Relaxed structures from a DFT study of a Si dangling bond (backed by two Si and one Ge, a model of the Pb1 centre) near the interface of SiO2 on Si0.75Ge0.25(001) strained to Si

They can include metastable forms and reference structures, such as a clean host or a free molecule. Learned potentials proposed many of the starting structures, and made any amorphous part.

A reaction's end (Ge20H6O69Si113), relaxed in r2SCAN:
208
Lattice="10.8886 0 0 0 10.8886 0 0.5327 0.1803 30.2467" pbc="T T T"
O 2.82 8.204 0.148
O 8.333 2.717 0.242
Si 4.409 4.121 0.631
Si 1.662 7.108 0.588
Si 3.942 9.325 0.623
Si 1.287 1.287 0.705
Si 9.149 9.11 0.739
Si 7.255 1.573 0.754
Si 9.449 3.785 0.83
Si 7.458 7.384 0.751
Si 2.817 5.422 1.838
Si 5.587 8.209 1.934
Si 2.832 0.047 1.964
Si 5.689 2.777 2.047
Si 8.327 5.531 1.959
Si 0.102 8.211 1.959
Si 8.296 10.856 2.086
Si 0.052 2.614 2.172
Si 4.221 1.412 3.317
Si 1.507 4.079 3.309
Si 4.209 6.782 3.25
Si 1.476 9.561 3.336
Si 7.006 4.158 3.391
Si 9.706 6.814 3.367
Si 6.857 9.558 3.398
Si 9.617 1.284 3.511
Si 2.876 8.179 4.645
Si 2.881 2.769 4.702
Ge 0.146 5.419 4.749
Ge 5.539 5.454 4.735
Si 8.302 8.196 4.701
Ge 5.514 0.03 4.779
Si 8.317 2.762 4.772
Ge 0.129 10.829 4.833
Ge 1.523 1.406 6.142
Si 4.196 4.085 6.149
Ge 1.542 6.84 6.12
Ge 6.949 6.849 6.136
Si 4.159 9.509 6.131
Ge 6.935 1.417 6.168
Si 9.669 4.069 6.168
Si 9.614 9.485 6.182
Si 0.133 2.74 7.55
Si 5.552 2.762 7.542
Si 8.308 5.437 7.508
Si 2.876 5.454 7.534
Si 5.548 8.203 7.52
Si 11.009 8.16 7.519
Si 2.849 10.884 7.52
Si 8.297 10.893 7.539
Si 4.189 1.386 8.865
Si 9.638 1.387 8.904
Si 1.524 4.077 8.891
Si 6.954 4.093 8.887
Si 4.21 6.841 8.904
Si 9.656 6.797 8.868
Si 1.48 9.523 8.872
Si 6.919 9.542 8.89
Si 8.301 8.164 10.209
Si 2.893 2.745 10.27
Si 8.294 2.755 10.286
Ge 5.576 5.442 10.282
Ge 11.009 5.415 10.262
Si 2.854 8.216 10.265
Ge 5.525 10.915 10.268
Ge 11.002 10.879 10.272
Si 9.584 9.508 11.614
Ge 1.541 1.37 11.67
Ge 6.877 1.432 11.703
Si 4.229 4.077 11.696
Si 9.671 4.062 11.687
Ge 1.519 6.807 11.662
Ge 6.975 6.841 11.693
Si 4.166 9.573 11.686
Si 11.031 2.699 13.031
Si 5.551 8.238 13.006
Si 10.965 8.178 12.968
Si 8.213 10.839 12.974
Si 8.315 5.394 13.081
Si 2.923 5.455 13.057
Si 2.868 10.916 13.143
Si 5.537 2.795 13.187
Si 9.591 1.289 14.243
Si 1.585 4.029 14.345
Si 9.487 6.984 14.345
Si 1.434 9.455 14.346
Si 4.284 6.871 14.388
Si 6.844 9.574 14.422
Si 7.014 4.099 14.544
Si 4.171 1.436 14.591
H 10.432 6.367 15.448
Si 10.902 10.792 15.593
Si 8.477 2.677 15.747
Si 2.802 8.13 15.705
Si 8.211 8.286 15.825
Ge 5.797 5.716 15.853
Ge 5.572 10.945 15.929
Si 2.993 2.989 15.973
Ge 0.379 5.02 16.09
O 1.002 1.009 16.284
Si 4.239 4.589 17.111
Si 3.949 9.603 17.093
Si 9.438 9.781 17.104
Si 7.329 1.189 17.152
Si 1.874 6.545 17.18
O 2.198 2.741 17.441
Si 9.839 3.692 17.39
Si 0.68 2.098 17.467
Ge 6.94 7.167 17.523
O 3.138 5.657 17.723
O 8.379 10.913 17.662
H 2.996 10.523 17.778
O 5.035 3.939 18.367
O 10.011 8.967 18.408
O 6.836 2.01 18.473
O 1.12 7.22 18.45
Si 5.329 8.564 18.622
O 0.342 1.159 18.761
Si 6.334 3.391 19.148
O 7.525 4.488 19.234
O 9.609 6.444 19.231
Si 10.652 7.691 19.187
Si 8.038 6.025 19.411
O 5.915 9.861 19.464
O 4.747 7.534 19.768
Si 10.926 1.242 20.341
O 5.843 3.077 20.637
O 9.334 1.179 20.708
O 11.072 8.173 20.67
O 0.664 2.625 20.867
O 7.764 6.368 20.992
Si 5.639 10.406 20.972
O 0.715 10.807 21.008
O 4.633 0.774 21.061
O 3.251 2.969 21.253
Si 4.563 7.664 21.378
Si 4.702 2.334 21.495
O 1.591 4.982 21.613
Si 10.95 9.464 21.636
O 7.045 10.894 21.572
O 3.034 7.282 21.734
Si 8.6 0.265 21.839
Si 1.767 3.36 21.778
O 4.955 9.184 21.799
O 9.366 9.727 21.884
O 5.51 6.646 22.189
Si 7.016 6.114 22.413
Si 2.323 6.079 22.549
O 7.001 4.551 22.863
O 5.196 2.538 23.027
O 0.797 9.174 23.037
O 8.735 0.994 23.268
O 1.482 2.848 23.282
O 3.464 5.25 23.344
O 7.671 6.974 23.62
O 1.326 6.687 23.659
Si 6.209 3.514 23.838
H 1.953 3.242 24.024
Si 0.654 8.055 24.19
O 10.001 7.747 24.468
Si 8.093 1.221 24.725
O 7.207 2.576 24.693
O 5.354 4.398 24.894
Si 3.922 5.134 24.878
Si 8.57 7.226 24.94
O 7.195 10.808 25.137
O 2.761 4.21 25.544
O 1.336 8.581 25.541
O 4.033 6.593 25.553
O 9.324 1.443 25.75
O 8.721 5.82 25.749
O 7.959 8.375 25.915
O 5.44 8.842 25.94
H 2.797 10.59 26.04
Si 6.886 9.569 26.145
O 0.758 2.705 26.383
Si 4.542 7.678 26.644
Si 2.133 9.437 26.656
Si 2.034 3.581 26.841
Si 10.157 2.248 26.868
O 9.356 3.62 27.218
Si 8.966 5.198 27.223
O 3.254 8.424 27.287
O 3.108 2.63 27.582
O 5.279 4.17 27.649
O 6.926 10.201 27.644
O 1.627 4.804 27.806
O 5.401 6.85 27.752
O 1.096 9.976 27.779
O 10.176 6.044 27.926
O 5.369 1.464 27.964
O 10.354 1.208 28.104
O 7.599 5.369 28.061
Si 4.564 2.835 28.248
Si 6.015 5.462 28.324
Si 6.155 0.252 28.712
Si 0.579 5.551 28.779
Si 11.025 10.785 28.797
O 9.915 9.763 29.407
O 1.38 6.757 29.501
O 5.106 10.214 29.531
H 7.708 7.332 29.562
O 7.223 0.956 29.693
O 4.423 3.128 29.838
O 10.925 4.474 29.848
O 5.758 5.384 29.931
H 2.343 2.418 29.969
O 0.962 0.354 30.105

A reaction's end (Ge20H6O69Si113), relaxed in HSE06:
208
Lattice="10.8886 0 0 0 10.8886 0 0.5327 0.1803 30.2467" pbc="T T T"
O 2.828 8.193 0.177
O 8.33 2.714 0.274
Si 4.417 4.125 0.642
Si 1.671 7.097 0.612
Si 3.946 9.316 0.648
Si 1.292 1.274 0.719
Si 7.255 1.567 0.775
Si 7.47 7.381 0.785
Si 9.16 9.11 0.762
Si 9.448 3.78 0.855
Si 2.83 5.42 1.86
Si 2.827 0.031 1.984
Si 8.33 5.524 1.987
Si 0.107 8.2 1.977
Si 5.593 8.203 1.956
Si 5.686 2.77 2.059
Si 8.299 10.852 2.104
Si 0.058 2.604 2.183
Si 4.217 1.404 3.328
Si 1.514 4.069 3.32
Si 4.214 6.779 3.27
Si 7.004 4.149 3.404
Si 9.709 6.808 3.385
Si 1.477 9.548 3.355
Si 6.862 9.552 3.414
Si 9.62 1.28 3.525
Si 2.883 2.761 4.713
Ge 5.54 5.446 4.75
Si 2.879 8.172 4.66
Si 8.305 8.189 4.712
Si 8.318 2.757 4.781
Ge 0.151 5.409 4.761
Ge 0.129 10.819 4.845
Ge 5.513 10.913 4.789
Ge 1.544 6.833 6.132
Ge 6.952 6.841 6.147
Si 4.16 9.502 6.142
Ge 1.525 1.397 6.151
Ge 6.936 1.411 6.176
Si 4.195 4.078 6.159
Si 9.669 4.059 6.178
Si 9.613 9.477 6.194
Si 5.552 2.758 7.548
Si 2.875 5.445 7.541
Si 8.31 5.429 7.518
Si 5.548 8.196 7.526
Si 11.008 8.153 7.529
Si 2.85 10.873 7.53
Si 8.297 10.886 7.545
Si 11.018 2.726 7.556
Si 4.189 1.382 8.866
Si 9.64 1.372 8.911
Si 1.517 4.069 8.889
Si 6.955 4.083 8.893
Si 4.207 6.833 8.905
Si 9.655 6.792 8.876
Si 1.481 9.513 8.881
Si 6.92 9.536 8.89
Si 8.298 8.162 10.21
Si 2.885 2.739 10.261
Si 8.301 2.746 10.285
Ge 5.576 5.439 10.282
Ge 11.006 5.405 10.265
Si 2.851 8.201 10.268
Ge 5.527 10.911 10.264
Ge 10.997 10.859 10.286
Si 9.597 9.472 11.635
Ge 1.536 1.371 11.669
Ge 6.892 1.417 11.699
Si 4.22 4.068 11.682
Si 9.655 4.064 11.694
Ge 1.515 6.794 11.67
Ge 6.978 6.834 11.688
Si 4.163 9.569 11.673
Si 11.038 2.719 13.032
Si 10.935 8.109 13
Si 5.552 8.237 12.983
Si 8.226 10.819 12.976
Si 2.915 5.43 13.056
Si 8.334 5.431 13.083
Si 2.858 10.903 13.125
Si 5.532 2.784 13.152
Si 9.611 1.288 14.233
Si 1.42 9.435 14.308
Si 1.553 4.055 14.387
Si 4.266 6.887 14.358
Si 6.874 9.526 14.413
Si 4.178 1.42 14.549
Si 6.973 4.137 14.486
Si 9.64 6.804 14.482
Si 10.891 10.753 15.575
Si 8.371 2.649 15.671
Si 2.806 8.158 15.687
Ge 11.089 5.413 15.786
Ge 5.768 5.744 15.829
Si 8.255 8.213 15.788
Si 3.012 2.973 15.929
Ge 5.575 10.915 15.889
O 1.054 0.876 16.317
Si 10.067 3.623 16.946
Si 7.298 1.166 17.126
Si 4.2 4.601 17.062
Si 1.81 6.572 17.1
Si 3.958 9.609 17.084
Si 9.403 9.752 17.066
Si 0.796 2.017 17.436
O 2.302 2.63 17.423
Ge 6.931 7.18 17.497
O 3.021 5.604 17.626
O 8.364 10.907 17.62
H 3.025 10.535 17.78
O 5.018 3.982 18.324
H 9.622 4.007 18.296
O 6.805 2.026 18.421
O 1.09 7.212 18.41
O 9.985 8.96 18.378
Si 5.334 8.571 18.613
O 11.185 1.262 18.774
Si 6.315 3.413 19.089
O 7.54 4.481 19.143
Si 10.626 7.68 19.144
O 9.585 6.428 19.188
Si 8.008 6.03 19.379
O 5.924 9.866 19.452
O 4.76 7.546 19.766
Si 10.912 1.271 20.36
O 5.832 3.116 20.584
O 11.045 8.168 20.626
O 9.326 1.212 20.735
O 0.662 2.632 20.914
Si 5.633 10.426 20.948
O 4.639 0.804 21.007
O 7.748 6.326 20.967
O 0.692 10.804 20.957
O 3.25 2.987 21.234
Si 4.571 7.688 21.373
Si 4.707 2.359 21.451
Si 10.926 9.461 21.585
O 7.034 10.913 21.56
O 1.593 4.985 21.653
O 3.051 7.278 21.727
Si 8.588 0.267 21.836
Si 1.782 3.366 21.803
O 4.929 9.22 21.777
O 9.345 9.727 21.828
O 5.541 6.709 22.204
Si 7.029 6.127 22.409
Si 2.334 6.097 22.562
O 6.978 4.571 22.871
O 5.208 2.544 22.979
O 0.768 9.182 22.986
O 8.733 0.947 23.284
O 1.537 2.831 23.302
O 3.472 5.274 23.361
O 7.74 6.968 23.596
O 1.342 6.728 23.66
Si 6.197 3.509 23.822
H 1.971 3.251 24.048
Si 0.668 8.1 24.174
O 10.031 7.781 24.511
Si 8.086 1.215 24.729
O 7.203 2.566 24.658
O 5.327 4.352 24.895
Si 3.919 5.127 24.894
Si 8.595 7.24 24.942
O 7.181 10.819 25.167
O 1.384 8.677 25.481
O 2.739 4.224 25.551
O 4.061 6.576 25.574
O 9.317 1.463 25.745
O 8.745 5.842 25.76
O 7.948 8.383 25.897
O 5.436 8.839 25.97
H 2.849 10.633 26.124
Si 6.878 9.571 26.163
O 0.759 2.7 26.401
Si 4.54 7.67 26.665
Si 2.149 9.463 26.664
Si 10.153 2.249 26.872
Si 2.032 3.582 26.854
O 9.361 3.628 27.217
Si 8.978 5.207 27.23
O 3.237 8.407 27.281
O 3.123 2.644 27.58
O 5.305 4.163 27.665
O 6.917 10.198 27.662
O 1.621 4.791 27.829
O 5.392 6.844 27.778
O 1.08 9.966 27.772
O 10.186 6.04 27.945
O 5.364 1.461 27.999
O 10.339 1.193 28.093
O 7.606 5.386 28.056
Si 4.571 2.841 28.263
Si 6.027 5.461 28.339
Si 6.154 0.248 28.738
Si 0.581 5.541 28.804
Si 11.022 10.781 28.797
O 9.927 9.763 29.431
O 1.392 6.735 29.53
H 7.725 7.321 29.598
O 5.114 10.21 29.563
O 7.223 0.951 29.714
O 4.412 3.151 29.844
O 10.915 4.474 29.871
O 5.779 5.376 29.944
H 2.383 2.406 30.006
O 0.972 0.368 30.087

A reaction's end (Ge20H6O69Si113), relaxed in HSE06:
208
Lattice="10.8886 0 0 0 10.8886 0 0.5327 0.1803 30.2467" pbc="T T T"
O 2.835 8.195 0.176
O 8.337 2.716 0.273
Si 4.426 4.128 0.638
Si 1.679 7.1 0.612
Si 3.952 9.319 0.648
Si 1.298 1.277 0.715
Si 7.262 1.569 0.773
Si 7.476 7.383 0.783
Si 9.166 9.111 0.761
Si 9.454 3.782 0.857
Si 2.84 5.423 1.857
Si 2.834 0.035 1.981
Si 8.338 5.529 1.986
Si 0.114 8.203 1.976
Si 5.6 8.207 1.954
Si 5.694 2.773 2.057
Si 8.306 10.855 2.102
Si 0.066 2.607 2.182
Si 4.223 1.408 3.326
Si 1.522 4.074 3.317
Si 4.223 6.783 3.267
Si 7.011 4.154 3.401
Si 9.716 6.812 3.384
Si 1.484 9.553 3.353
Si 6.869 9.556 3.413
Si 9.628 1.284 3.522
Si 2.891 2.767 4.711
Ge 5.549 5.452 4.747
Si 2.889 8.178 4.656
Si 8.313 8.195 4.711
Ge 5.521 0.029 4.788
Si 8.329 2.765 4.777
Ge 0.16 5.413 4.759
Ge 0.137 10.826 4.843
Ge 1.553 6.84 6.127
Ge 6.959 6.848 6.145
Si 4.167 9.506 6.141
Ge 1.532 1.405 6.15
Ge 6.946 1.421 6.168
Si 4.204 4.085 6.155
Si 9.679 4.065 6.178
Si 9.622 9.485 6.191
Si 5.563 2.766 7.541
Si 8.32 5.436 7.514
Si 2.886 5.455 7.537
Si 5.556 8.202 7.526
Si 11.019 8.161 7.523
Si 2.855 10.879 7.527
Si 8.307 10.9 7.538
Si 0.141 2.736 7.56
Si 4.199 1.389 8.855
Si 9.649 1.38 8.913
Si 1.533 4.082 8.89
Si 6.964 4.091 8.887
Si 4.216 6.839 8.908
Si 9.666 6.801 8.868
Si 1.487 9.52 8.881
Si 6.929 9.552 8.879
Si 8.311 8.184 10.191
Si 2.91 2.749 10.255
Si 8.308 2.757 10.283
Ge 5.587 5.442 10.281
Ge 11.022 5.423 10.261
Si 2.859 8.21 10.269
Ge 5.53 10.918 10.257
Ge 11.003 10.864 10.29
Si 9.596 9.477 11.641
Ge 1.558 1.379 11.652
Ge 6.887 1.428 11.691
Si 4.239 4.069 11.693
Si 9.667 4.08 11.68
Ge 1.524 6.812 11.677
Ge 6.986 6.864 11.66
Si 4.17 9.58 11.677
Si 11.059 2.728 13.003
Si 2.92 5.428 13.05
Si 8.359 5.486 13.045
Si 10.944 8.129 13.015
Si 5.553 8.237 12.983
Si 8.207 10.826 12.968
Si 2.871 10.919 13.129
Si 5.559 2.79 13.177
Si 9.623 1.287 14.185
Si 1.426 9.465 14.323
Si 1.544 4.067 14.376
Si 7.027 4.186 14.45
Si 4.275 6.874 14.353
Si 6.885 9.511 14.421
Si 9.672 6.799 14.495
Si 4.167 1.442 14.579
Si 8.689 2.917 15.555
Si 10.893 10.802 15.579
Si 2.768 8.108 15.662
Ge 11.032 5.321 15.815
Ge 5.784 5.733 15.831
Si 8.272 8.2 15.795
Si 2.957 2.985 15.945
Ge 5.477 10.814 15.887
H 7.541 1.926 16.158
O 0.972 1.008 16.296
Si 4.194 4.589 17.05
Si 1.772 6.524 17.083
Si 3.882 9.524 17.109
Si 9.427 9.745 17.062
Si 7.099 0.947 17.309
Si 9.898 3.799 17.301
Si 0.668 2.142 17.438
O 2.206 2.721 17.424
Ge 6.947 7.162 17.507
O 3.036 5.619 17.609
O 8.363 10.894 17.634
H 2.959 10.479 17.782
O 5.016 3.954 18.307
O 1.089 7.197 18.4
O 10.002 8.963 18.378
O 6.792 2.003 18.474
Si 5.328 8.544 18.615
O 11.169 1.252 18.752
Si 6.29 3.414 19.122
O 7.513 4.467 19.206
O 9.59 6.45 19.236
Si 10.642 7.684 19.154
Si 8.025 6.008 19.397
O 5.889 9.88 19.428
O 4.789 7.521 19.782
Si 10.895 1.282 20.333
O 5.776 3.115 20.602
O 11.081 8.192 20.622
O 9.309 1.206 20.717
O 0.628 2.65 20.894
Si 5.624 10.418 20.945
O 4.626 0.79 21.026
O 7.744 6.328 20.979
O 0.689 10.832 20.959
O 3.211 2.956 21.282
Si 4.581 7.671 21.385
Si 4.673 2.343 21.482
O 7.035 10.896 21.533
O 1.585 4.995 21.634
Si 10.94 9.481 21.584
O 3.056 7.275 21.725
Si 8.586 0.263 21.826
Si 1.735 3.374 21.803
O 4.941 9.205 21.774
O 9.354 9.729 21.828
O 5.539 6.694 22.228
Si 7.031 6.114 22.419
Si 2.326 6.097 22.555
O 6.978 4.555 22.872
O 5.2 2.528 23
O 0.779 9.201 22.988
O 8.713 0.951 23.271
O 1.445 2.873 23.307
O 3.455 5.266 23.359
O 1.333 6.735 23.646
O 7.739 6.955 23.607
Si 6.194 3.502 23.83
H 1.902 3.278 24.049
Si 0.667 8.109 24.167
O 10.028 7.797 24.499
Si 8.087 1.214 24.726
O 7.198 2.563 24.672
O 5.323 4.357 24.892
Si 3.913 5.128 24.889
Si 8.603 7.239 24.943
O 7.19 10.813 25.167
O 1.384 8.67 25.481
O 2.737 4.226 25.555
O 4.057 6.578 25.565
O 9.325 1.464 25.732
O 8.768 5.842 25.758
O 7.952 8.376 25.904
O 5.441 8.837 25.965
H 2.849 10.629 26.115
Si 6.883 9.566 26.163
O 0.766 2.696 26.403
Si 4.542 7.668 26.658
Si 2.151 9.46 26.66
Si 10.157 2.246 26.866
Si 2.038 3.579 26.857
O 9.366 3.625 27.215
Si 8.988 5.205 27.229
O 3.242 8.408 27.278
O 3.131 2.641 27.58
O 5.312 4.161 27.661
O 6.921 10.195 27.662
O 1.629 4.786 27.835
O 5.394 6.841 27.77
O 1.085 9.965 27.77
O 10.193 6.036 27.949
O 5.373 1.46 27.996
O 7.612 5.388 28.048
O 10.339 1.188 28.086
Si 4.579 2.84 28.261
Si 6.033 5.46 28.332
Si 6.161 0.248 28.737
Si 0.59 5.541 28.808
Si 11.026 10.781 28.793
O 9.933 9.762 29.43
O 1.399 6.736 29.53
H 7.731 7.321 29.596
O 5.12 10.213 29.562
O 7.231 0.952 29.712
O 4.422 3.151 29.842
O 10.925 4.475 29.876
O 5.786 5.378 29.938
H 2.39 2.41 30.003
O 0.976 0.373 30.081
